Relaxed point defects in In2Te3 (Cc)

Each is one defect in a periodic cell, named by the atoms that it adds and removes. Nearby atoms may have rearranged, and its site needn't be the most stable one. Unless it was free, the lattice is the bulk crystal's, which may come from another functional.

Sb in place of one Te atom (In20SbTe29, charge +1), relaxed in r2SCAN:
50
Lattice="-10.2134 0 7.2061 -9.0057 6.6887 -7.2795 -9.0057 -6.6887 -7.2795" pbc="T T T"
In -15.324 1.028 -10.955
Te -16.875 -1.28 -10.271
Te -12.744 -3.13 -10.178
Te -20.415 1.001 -9.895
Te -12.833 1.034 -9.798
In -24.267 -1.172 -7.443
In -16.565 -1.238 -7.39
In -12.911 -3.314 -7.317
In -16.77 3.376 -7.349
Te -17.9 -3.619 -6.567
Te -25.885 1.031 -6.573
Te -10.194 -3.625 -6.508
Te -18.108 1.018 -6.463
Te -10.558 1.038 -6.532
Te -21.753 -0.94 -6.358
Te -14.084 3.047 -6.417
Te -14.053 -0.997 -6.325
Te -10.163 5.596 -6.256
In -21.99 3.268 -3.782
In -13.922 -5.482 -3.681
In -18.006 -3.434 -3.725
In -10.337 -3.389 -3.672
In -10.213 1.124 -3.693
In -6.392 3.003 -3.721
In -17.972 1.18 -3.603
In -14.224 3.455 -3.598
Te -19.249 3.65 -3.07
Te -15.288 -3.053 -2.955
Te -15.671 5.781 -2.981
Te -7.587 -3.196 -2.915
Te -19.484 -1.113 -2.917
Te -11.855 -1.074 -2.918
Te -11.465 3.576 -2.881
Te -4.118 -1.07 -2.81
Te -7.683 0.858 -2.621
Te -15.583 1.451 -1.988
In -19.312 3.337 -0.237
In -15.499 -3.301 -0.12
In -19.157 -1.187 -0.066
In -11.448 -1.173 -0.084
In -3.704 -1.225 0.026
In -11.626 3.426 -0.03
Sb -16.546 3.005 0.363
Te -12.771 -3.591 0.669
Te -8.861 -0.937 0.817
Te -5.302 1.042 0.778
Te -12.993 1.065 0.815
Te -16.609 -0.994 0.94
In -12.637 1.101 3.655
Te -10.104 0.994 4.673

Sb in place of one Te atom (In20SbTe29, atomic moments summing to 0.6 μB), relaxed in r2SCAN:
50
Lattice="-10.2134 0 7.2061 -9.0057 6.6887 -7.2795 -9.0057 -6.6887 -7.2795" pbc="T T T"
In -15.339 1.077 -10.938
Te -12.777 -3.109 -10.159
Te -16.919 -1.176 -10.209
Te -20.445 1.012 -9.904
Te -12.821 1.015 -9.839
In -16.583 -1.214 -7.366
In -16.786 3.387 -7.358
In -12.934 -3.304 -7.323
In -24.306 -1.289 -7.336
Te -25.882 1.008 -6.558
Te -17.909 -3.608 -6.548
Te -10.204 -3.6 -6.525
Te -18.166 1.033 -6.521
Te -10.556 1.051 -6.497
Te -14.07 3.079 -6.508
Te -21.744 -0.947 -6.363
Te -14.07 -0.999 -6.288
Te -10.175 5.616 -6.256
In -6.467 3.141 -3.813
In -13.976 -5.523 -3.66
In -18.043 -3.403 -3.709
In -10.343 -3.39 -3.686
In -10.17 1.127 -3.67
In -17.921 1.162 -3.679
In -21.93 3.273 -3.74
In -14.203 3.387 -3.685
Te -19.203 3.604 -2.987
Te -15.309 -3.082 -2.928
Te -7.6 -3.135 -2.921
Te -19.499 -1.077 -2.92
Te -11.818 -1.07 -2.892
Te -11.461 3.579 -2.902
Te -15.642 5.69 -2.92
Te -4.111 -1.067 -2.842
Te -7.663 0.987 -2.559
Te -15.434 1.212 -2.398
In -15.509 -3.322 -0.086
In -19.153 -1.154 -0.07
In -11.435 -1.174 -0.058
In -19.215 3.334 -0.124
In -11.633 3.424 -0.054
In -3.698 -1.193 -0.008
Sb -16.5 2.889 0.516
Te -12.772 -3.587 0.697
Te -5.317 1.043 0.783
Te -13.012 1.062 0.776
Te -16.59 -0.967 0.902
Te -8.886 -0.992 0.942
In -12.677 1.142 3.623
Te -10.137 0.997 4.638
